Relaxed structures from a DFT study of Si substituting for Al at the coincidence interface of NiAl(110) with O-terminated α-quartz SiO2(0001)

They can include metastable forms and reference structures, such as a clean host or a free molecule. Learned potentials proposed many of the starting structures, and made any amorphous part.

A slab (Al91Ni92O96Si41, net moment 1.9 μB), relaxed in r2SCAN with the first 54 atoms held:
320
Lattice="8.5906 0 0 0 20.2483 0 0 0 36.5" pbc="T T F"
Si 1.721 12.199 15.049
O 2.204 10.683 15.067
Si 1.805 7.101 15.336
Si 5.924 9.851 15.316
Si 1.688 17.089 15.341
Si 6.051 14.707 15.378
Si 6.151 19.43 15.353
Si 1.35 2.234 15.541
Si 5.831 4.633 15.468
O 5.475 0.411 16.125
O 1.165 8.38 16.137
O 6.087 8.532 16.229
O 5.422 11.062 16.289
O 6.557 13.489 16.318
O 2.344 15.921 16.283
O 1.01 3.581 16.354
O 2.326 6.003 16.386
O 5.229 15.69 16.383
O 0.728 17.831 16.438
O 6.41 18.176 16.367
O 6.87 3.853 16.504
Al 2.36 9.73 16.47
O 1.416 0.973 16.603
O 4.889 5.296 16.65
O 1.46 12.817 16.575
Al 8.49 4.444 17.481
Al 3.287 5 17.531
Al 5.874 12.322 17.498
Al 5.809 16.915 17.548
Al 3.006 16.685 17.829
Al 0.069 16.781 17.811
Al 0.117 0.612 17.944
Al 2.833 0.674 17.907
Al 5.644 0.659 17.853
Al 0.334 8.46 17.875
Al 0.188 12.48 17.932
Al 2.891 12.56 17.924
Ni 1.487 14.754 17.912
Al 5.774 8.43 17.958
Ni 4.417 14.513 18.017
Ni 7.367 14.653 18.017
Al 5.869 4.613 18.116
Ni 4.17 10.477 18.078
Ni 1.561 18.764 18.133
Ni 7.201 18.951 18.122
Ni 7.101 2.482 18.219
Ni 1.925 3.15 18.195
Ni 1.363 6.28 18.234
Ni 4.206 18.799 18.171
Ni 4.3 2.659 18.31
Ni 7.466 6.517 18.319
Ni 7.521 10.481 18.267
Ni 2.962 8.428 18.371
Ni 1.549 10.507 18.466
O 3.619 18.617 6.503
O 4.513 12.818 6.593
O 8.093 16.005 6.605
O 0.291 10.148 6.721
O 0.008 0.393 6.843
O 4.614 2.854 6.846
O 8.555 5.291 6.849
O 4.351 7.269 6.871
O 5.251 11.877 7.676
O 0.922 4.362 7.765
O 5.014 16.924 7.787
O 0.911 19.724 7.816
O 5.273 1.829 7.907
O 0.966 9.304 7.919
Si 7.527 16.323 8.05
Si 3.85 18.122 8.016
O 5.217 6.63 8.072
Si 4.05 12.869 8.143
Si 8.335 10.337 8.233
O 6.293 17.476 8.171
Si 8.287 0.368 8.429
Si 4.067 2.819 8.366
Si 8.296 5.2 8.44
Si 3.971 7.627 8.402
O 2.629 12.287 8.58
O 6.917 9.771 8.678
O 6.962 14.954 8.742
O 2.581 17.401 8.699
O 2.621 2.279 8.757
O 7.057 4.422 9.073
O 2.667 7.042 9.103
O 4.365 9.041 9.065
O 0.115 11.643 9.106
O 4.424 14.099 9.107
O 8.554 17.044 9.089
O 4.404 19.228 9.07
O 7.016 19.919 9.058
O 0.129 1.6 9.385
O 4.447 3.979 9.425
O 0.092 6.423 9.421
Si 5.734 9.574 9.749
Si 1.529 12.128 9.748
Si 5.808 14.618 9.795
Si 1.383 17.335 9.763
Si 5.695 19.638 9.929
Si 1.565 2.074 9.953
Si 5.846 4.386 10.131
Si 1.427 6.998 10.13
O 5.403 10.953 10.512
O 1.347 13.518 10.524
O 1.288 18.725 10.61
O 5.352 0.792 10.682
O 1.101 8.476 10.689
O 5.47 15.913 10.69
O 1.327 3.461 10.762
O 5.669 5.838 10.816
O 6.233 8.461 10.814
O 2.006 10.986 10.791
O 6.307 13.432 10.78
O 1.712 16.15 10.816
O 2.147 0.959 10.963
O 5.999 18.515 11.058
O 6.157 3.274 11.269
O 1.824 5.998 11.355
Si 1.654 9.666 11.636
Si 5.829 12.111 11.556
Si 1.589 14.736 11.551
Si 6.063 7.13 11.69
Si 5.788 17.074 11.746
Si 1.778 19.813 11.689
Si 5.725 1.823 11.849
Si 1.516 4.524 11.953
O 3.014 9.156 12.33
O 2.978 14.537 12.372
O 7.461 6.893 12.469
O 7.064 11.631 12.46
O 4.531 12.422 12.476
O 0.285 14.746 12.535
O 3.07 19.315 12.512
O 7.151 16.767 12.577
O 4.381 2.006 12.743
O 0.517 10.003 12.729
O 4.487 17.105 12.73
O 0.581 20.116 12.73
O 6.929 1.279 12.767
O 0.125 4.593 12.814
O 4.872 7.338 12.764
O 2.749 4.112 12.925
Si 3.886 13.626 13.338
Si 3.948 8.472 13.431
Si 8.174 15.881 13.443
Si 8.122 11.023 13.493
Si 3.876 18.368 13.533
Si 8.121 0.66 13.641
Si 8.047 5.869 13.561
Si 3.683 3.058 13.719
O 0.822 16.733 14.042
O 4.851 9.607 14.132
O 5.101 14.361 14.114
O 5.176 19.108 14.118
O 0.359 12.251 14.18
O 0.23 1.899 14.435
O 0.664 6.548 14.374
O 4.873 3.827 14.5
O 2.901 13.115 14.5
O 6.825 5.526 14.576
O 3.068 7.731 14.57
O 7.354 10.218 14.66
O 7.588 19.859 14.745
O 2.796 2.309 14.84
O 7.402 15.331 14.755
O 2.925 17.975 14.787
Ni 7.176 16.691 19.719
Ni 4.481 12.614 19.768
Ni 7.213 12.613 19.826
Ni 1.524 16.651 19.848
Ni 4.455 16.677 19.777
Ni 7.221 0.533 19.926
Al 0.118 14.62 19.903
Al 2.965 14.636 19.871
Al 5.853 14.644 19.9
Ni 1.516 0.436 19.987
Ni 4.36 0.493 19.992
Al 0.157 2.54 19.962
Ni 7.337 4.529 20.027
Ni 4.301 4.555 20.019
Al 5.812 6.529 20.04
Al 2.989 6.612 20.007
Ni 7.273 8.547 19.997
Al 5.837 10.587 19.981
Ni 1.552 12.593 20.019
Al 0.06 18.698 19.985
Al 5.8 18.742 19.991
Al 5.795 2.546 20.13
Ni 1.556 4.576 20.141
Ni 4.518 8.579 20.13
Al 2.922 18.688 20.058
Al 2.914 2.48 20.178
Al 0.156 6.57 20.218
Ni 1.48 8.593 20.247
Al 0.077 10.594 20.238
Al 3.061 10.556 20.168
Ni 1.544 14.633 21.885
Ni 7.24 14.641 21.926
Ni 4.42 14.652 21.892
Al 0.062 16.653 21.897
Al 2.981 16.653 21.901
Al 5.835 16.671 21.912
Al 0.074 0.473 21.998
Al 2.948 0.46 22.047
Al 5.822 0.475 22.02
Ni 7.28 2.498 22.033
Al 0.078 12.637 22.014
Al 3.02 12.63 21.991
Al 5.823 12.632 21.954
Ni 1.486 18.676 22.008
Ni 4.409 18.678 22.002
Ni 7.239 18.694 22.011
Ni 1.482 2.496 22.088
Ni 4.391 2.502 22.095
Al 0.103 4.527 22.118
Al 2.963 4.532 22.124
Al 5.83 4.521 22.073
Ni 4.408 6.54 22.054
Ni 7.232 6.524 22.096
Ni 1.588 6.558 22.138
Al 2.998 8.569 22.133
Al 5.866 8.56 22.105
Ni 1.571 10.607 22.135
Ni 4.457 10.594 22.109
Ni 7.205 10.619 22.11
Al 0.078 8.571 22.157
Al 2.969 14.642 23.933
Ni 1.532 16.657 23.892
Ni 1.502 0.496 24.032
Ni 4.413 0.473 24.05
Ni 7.243 0.469 24.047
Ni 1.563 12.607 24.021
Ni 7.219 12.627 24.045
Al 0.1 14.639 23.952
Al 5.825 14.656 23.963
Ni 4.41 16.683 23.976
Ni 7.228 16.669 24.004
Al 0.096 18.694 24.008
Al 2.946 18.698 24
Al 5.815 18.691 24.046
Al 0.082 2.515 24.106
Al 2.953 2.505 24.091
Al 5.84 2.49 24.106
Ni 4.416 4.508 24.13
Al 2.997 6.546 24.149
Al 5.821 6.541 24.14
Al 0.101 6.551 24.13
Ni 4.421 8.568 24.129
Ni 7.262 8.573 24.149
Al 0.097 10.603 24.099
Al 2.988 10.598 24.106
Al 5.837 10.606 24.126
Ni 4.421 12.616 24.081
Ni 1.529 4.546 24.152
Ni 7.251 4.532 24.163
Ni 1.538 8.577 24.165
Ni 4.352 14.69 25.925
Al 0.183 16.656 25.919
Al 2.909 16.664 25.936
Al 0.107 0.485 26.046
Al 2.943 0.492 26.016
Al 0.099 12.635 25.996
Ni 1.555 14.62 25.964
Ni 7.284 14.676 25.972
Ni 4.28 18.695 26.042
Ni 7.324 18.658 26.002
Al 5.827 0.396 26.118
Ni 1.536 2.502 26.107
Ni 4.396 2.468 26.121
Ni 7.252 2.49 26.127
Al 2.975 4.516 26.146
Ni 1.565 6.562 26.13
Ni 7.245 6.554 26.135
Al 2.993 8.587 26.139
Al 5.822 8.586 26.142
Ni 1.531 10.603 26.105
Ni 4.411 10.616 26.089
Ni 7.263 10.622 26.105
Al 3.004 12.627 26.109
Al 5.772 16.678 26.124
Ni 1.532 18.721 26.054
Al 0.106 4.545 26.189
Al 5.818 4.518 26.184
Ni 4.402 6.552 26.203
Al 0.102 8.555 26.185
Al 5.777 12.717 26.206
Ni 7.351 12.647 27.941
Ni 1.499 12.66 27.925
Ni 5.788 14.831 27.94
Ni 7.491 16.655 27.857
Ni 5.84 18.561 27.938
Ni 1.585 0.415 27.982
Ni 4.284 0.381 28.027
Ni 7.326 0.515 28.015
Ni 1.506 16.762 28.039
Ni 4.097 16.762 27.985
Si 2.934 18.719 28.029
Ni 1.573 4.478 28.069
Ni 0.115 6.468 28.108
Ni 1.572 8.639 28.089
Ni 4.391 8.667 28.074
Ni 7.243 8.662 28.09
Al 0.112 14.612 28.058
Al 3.025 14.632 28.057
Al 0.032 18.775 28.101
Al 5.804 2.43 28.162
Al 0.133 2.474 28.222
Al 2.966 2.473 28.23
Ni 7.249 4.477 28.155
Ni 4.362 4.556 28.165
Al 5.91 6.646 28.226
Al 0.116 10.677 28.214
Al 2.96 10.68 28.162
Al 5.849 10.662 28.153
Al 2.882 6.583 28.27
Al 5.859 16.747 29.535
Al 5.889 20.009 29.684
Al 0.102 7.998 29.79
Al 5.82 4.527 29.993
Al 8.58 16.677 29.96

A slab (Al91Ni92O96Si41, net moment 1.9 μB), relaxed in r2SCAN with the first 54 atoms held:
320
Lattice="8.5906 0 0 0 20.2483 0 0 0 36.5" pbc="T T F"
Si 1.721 12.199 15.049
O 2.204 10.683 15.067
Si 1.805 7.101 15.336
Si 5.924 9.851 15.316
Si 1.688 17.089 15.341
Si 6.051 14.707 15.378
Si 6.151 19.43 15.353
Si 1.35 2.234 15.541
Si 5.831 4.633 15.468
O 5.475 0.411 16.125
O 1.165 8.38 16.137
O 6.087 8.532 16.229
O 5.422 11.062 16.289
O 6.557 13.489 16.318
O 2.344 15.921 16.283
O 1.01 3.581 16.354
O 2.326 6.003 16.386
O 5.229 15.69 16.383
O 0.728 17.831 16.438
O 6.41 18.176 16.367
O 6.87 3.853 16.504
Al 2.36 9.73 16.47
O 1.416 0.973 16.603
O 4.889 5.296 16.65
O 1.46 12.817 16.575
Al 8.49 4.444 17.481
Al 3.287 5 17.531
Al 5.874 12.322 17.498
Al 5.809 16.915 17.548
Al 3.006 16.685 17.829
Al 0.069 16.781 17.811
Al 0.117 0.612 17.944
Al 2.833 0.674 17.907
Al 5.644 0.659 17.853
Al 0.334 8.46 17.875
Al 0.188 12.48 17.932
Al 2.891 12.56 17.924
Ni 1.487 14.754 17.912
Al 5.774 8.43 17.958
Ni 4.417 14.513 18.017
Ni 7.367 14.653 18.017
Al 5.869 4.613 18.116
Ni 4.17 10.477 18.078
Ni 1.561 18.764 18.133
Ni 7.201 18.951 18.122
Ni 7.101 2.482 18.219
Ni 1.925 3.15 18.195
Ni 1.363 6.28 18.234
Ni 4.206 18.799 18.171
Ni 4.3 2.659 18.31
Ni 7.466 6.517 18.319
Ni 7.521 10.481 18.267
Ni 2.962 8.428 18.371
Ni 1.549 10.507 18.466
O 3.619 18.617 6.503
O 4.513 12.818 6.594
O 8.093 16.005 6.605
O 0.291 10.148 6.721
O 0.009 0.393 6.843
O 4.614 2.854 6.846
O 8.555 5.292 6.85
O 4.351 7.268 6.871
O 5.251 11.877 7.676
O 0.922 4.362 7.764
O 5.014 16.924 7.787
O 0.912 19.724 7.816
O 5.273 1.83 7.907
O 0.966 9.303 7.919
Si 7.527 16.323 8.05
Si 3.85 18.122 8.016
O 5.218 6.63 8.072
Si 4.05 12.869 8.143
Si 8.335 10.336 8.233
O 6.293 17.475 8.172
Si 8.288 0.368 8.429
Si 4.067 2.82 8.366
Si 8.296 5.2 8.44
Si 3.971 7.627 8.402
O 2.629 12.287 8.579
O 6.917 9.77 8.679
O 6.962 14.954 8.742
O 2.581 17.401 8.699
O 2.621 2.279 8.757
O 7.057 4.422 9.073
O 2.668 7.041 9.103
O 4.365 9.042 9.065
O 0.115 11.643 9.106
O 4.423 14.099 9.107
O 8.554 17.044 9.089
O 4.404 19.228 9.07
O 7.016 19.919 9.058
O 0.129 1.6 9.385
O 4.447 3.979 9.425
O 0.092 6.423 9.421
Si 5.734 9.574 9.749
Si 1.529 12.128 9.747
Si 5.808 14.618 9.796
Si 1.383 17.335 9.763
Si 5.695 19.638 9.929
Si 1.565 2.074 9.953
Si 5.846 4.386 10.131
Si 1.427 6.998 10.13
O 5.403 10.954 10.512
O 1.347 13.518 10.524
O 1.288 18.725 10.61
O 5.352 0.792 10.682
O 1.101 8.476 10.688
O 5.47 15.913 10.69
O 1.327 3.461 10.762
O 5.669 5.838 10.816
O 6.232 8.461 10.814
O 2.007 10.987 10.79
O 6.307 13.432 10.78
O 1.712 16.15 10.816
O 2.147 0.959 10.963
O 5.999 18.515 11.058
O 6.157 3.275 11.269
O 1.824 5.999 11.355
Si 1.655 9.666 11.636
Si 5.829 12.111 11.556
Si 1.588 14.736 11.551
Si 6.063 7.13 11.69
Si 5.788 17.074 11.747
Si 1.778 19.814 11.689
Si 5.725 1.824 11.85
Si 1.516 4.524 11.953
O 3.014 9.156 12.329
O 2.978 14.537 12.372
O 7.461 6.893 12.469
O 7.064 11.631 12.46
O 4.531 12.422 12.476
O 0.285 14.746 12.535
O 3.07 19.315 12.512
O 7.151 16.767 12.577
O 4.381 2.006 12.743
O 0.518 10.003 12.729
O 4.487 17.105 12.73
O 0.581 20.116 12.73
O 6.929 1.279 12.767
O 0.125 4.593 12.814
O 4.872 7.338 12.764
O 2.749 4.113 12.925
Si 3.886 13.626 13.338
Si 3.948 8.472 13.431
Si 8.174 15.881 13.443
Si 8.122 11.023 13.493
Si 3.876 18.369 13.533
Si 8.121 0.66 13.641
Si 8.047 5.869 13.561
Si 3.683 3.058 13.719
O 0.822 16.733 14.042
O 4.851 9.607 14.132
O 5.101 14.361 14.114
O 5.176 19.108 14.118
O 0.359 12.251 14.18
O 0.23 1.899 14.435
O 0.665 6.548 14.374
O 4.873 3.827 14.5
O 2.901 13.115 14.5
O 6.825 5.526 14.576
O 3.068 7.731 14.57
O 7.354 10.218 14.66
O 7.588 19.859 14.744
O 2.796 2.309 14.84
O 7.402 15.331 14.755
O 2.925 17.975 14.787
Ni 7.176 16.69 19.718
Ni 4.481 12.614 19.768
Ni 7.212 12.614 19.827
Ni 1.525 16.65 19.847
Ni 4.455 16.679 19.777
Ni 7.22 0.533 19.926
Al 0.12 14.62 19.902
Al 2.966 14.635 19.871
Al 5.851 14.644 19.899
Ni 1.517 0.437 19.986
Ni 4.36 0.493 19.993
Al 0.157 2.54 19.962
Ni 7.337 4.529 20.027
Ni 4.301 4.556 20.02
Al 5.811 6.529 20.04
Al 2.988 6.611 20.008
Ni 7.271 8.547 20
Al 5.836 10.587 19.982
Ni 1.553 12.592 20.02
Al 0.06 18.699 19.986
Al 5.801 18.742 19.99
Al 5.795 2.546 20.131
Ni 1.557 4.576 20.141
Ni 4.517 8.579 20.129
Al 2.921 18.689 20.056
Al 2.914 2.48 20.178
Al 0.156 6.57 20.218
Ni 1.48 8.593 20.248
Al 0.077 10.594 20.239
Al 3.061 10.557 20.169
Ni 1.548 14.634 21.885
Ni 7.238 14.638 21.918
Ni 4.418 14.656 21.895
Al 0.065 16.653 21.893
Al 2.982 16.654 21.901
Al 5.835 16.671 21.909
Al 0.075 0.474 21.999
Al 2.948 0.46 22.045
Al 5.823 0.476 22.02
Ni 7.279 2.499 22.035
Al 0.079 12.636 22.012
Al 3.021 12.632 21.995
Al 5.819 12.632 21.955
Ni 1.487 18.678 22.007
Ni 4.409 18.68 21.998
Ni 7.241 18.694 22.012
Ni 1.483 2.497 22.087
Ni 4.39 2.5 22.096
Al 0.103 4.529 22.116
Al 2.964 4.531 22.126
Al 5.828 4.521 22.074
Ni 4.407 6.538 22.053
Ni 7.23 6.526 22.096
Ni 1.588 6.558 22.139
Al 2.998 8.569 22.134
Al 5.862 8.561 22.106
Ni 1.573 10.609 22.137
Ni 4.454 10.594 22.113
Ni 7.201 10.619 22.11
Al 0.077 8.572 22.158
Al 0.103 14.637 23.937
Al 2.975 14.645 23.946
Ni 1.538 16.657 23.891
Ni 1.51 0.495 24.032
Ni 7.244 0.471 24.048
Ni 1.564 12.608 24.023
Ni 7.216 12.626 24.037
Al 5.817 14.656 23.962
Ni 4.412 16.687 23.976
Ni 7.23 16.669 23.993
Al 0.096 18.694 24.01
Al 2.944 18.697 23.997
Al 5.826 18.693 24.042
Ni 4.408 0.472 24.05
Al 0.084 2.517 24.1
Al 2.954 2.503 24.098
Al 5.839 2.489 24.108
Ni 4.417 4.502 24.137
Al 2.996 6.544 24.149
Al 5.818 6.541 24.14
Al 0.1 6.552 24.13
Ni 4.418 8.567 24.131
Al 0.095 10.602 24.097
Al 2.987 10.598 24.111
Al 5.833 10.606 24.13
Ni 4.418 12.621 24.098
Ni 1.526 4.548 24.151
Ni 7.25 4.537 24.154
Ni 1.537 8.577 24.166
Ni 7.259 8.574 24.151
Ni 7.286 14.672 25.937
Al 0.18 16.641 25.898
Al 2.915 16.669 25.95
Al 0.11 0.49 26.023
Al 2.937 0.479 26.038
Al 0.091 12.632 25.989
Ni 1.539 14.616 25.959
Ni 4.356 14.686 25.966
Ni 4.312 18.694 25.993
Ni 7.345 18.67 26.049
Al 5.833 0.397 26.121
Ni 1.526 2.5 26.105
Ni 4.399 2.469 26.127
Ni 7.258 2.481 26.125
Al 2.971 4.511 26.149
Ni 1.564 6.558 26.131
Ni 7.24 6.551 26.134
Al 2.989 8.585 26.141
Al 5.817 8.583 26.143
Ni 1.523 10.598 26.105
Ni 4.406 10.616 26.099
Ni 7.263 10.614 26.106
Al 2.993 12.623 26.12
Al 5.795 16.676 26.107
Ni 1.525 18.709 26.064
Al 0.102 4.543 26.184
Al 5.82 4.513 26.186
Ni 4.399 6.549 26.202
Al 0.099 8.548 26.186
Al 5.782 12.711 26.209
Ni 7.357 12.631 27.942
Ni 1.462 12.658 27.927
Ni 4.169 16.575 27.947
Ni 7.508 16.782 27.853
Ni 1.519 0.399 27.987
Ni 7.373 0.379 28.029
Ni 4.3 0.477 28.009
Ni 5.921 14.81 27.951
Ni 1.491 16.734 28.016
Ni 5.756 18.556 27.953
Si 0.138 18.763 27.975
Ni 1.562 4.468 28.07
Ni 0.109 6.459 28.105
Ni 1.568 8.629 28.091
Ni 7.238 8.65 28.092
Ni 4.386 8.662 28.076
Al 0.05 14.646 28.069
Al 2.944 14.592 28.077
Al 0.117 2.45 28.218
Al 5.833 2.412 28.162
Al 2.95 2.473 28.235
Ni 7.256 4.455 28.156
Ni 4.358 4.559 28.165
Al 5.906 6.634 28.227
Al 0.111 10.658 28.22
Al 2.946 10.678 28.165
Al 5.847 10.653 28.155
Al 3.055 18.672 28.164
Al 2.876 6.574 28.271
Al 5.876 16.729 29.536
Al 5.783 20.04 29.68
Al 0.098 7.984 29.791
Al 5.822 4.507 29.987
Al 0.033 16.885 29.953
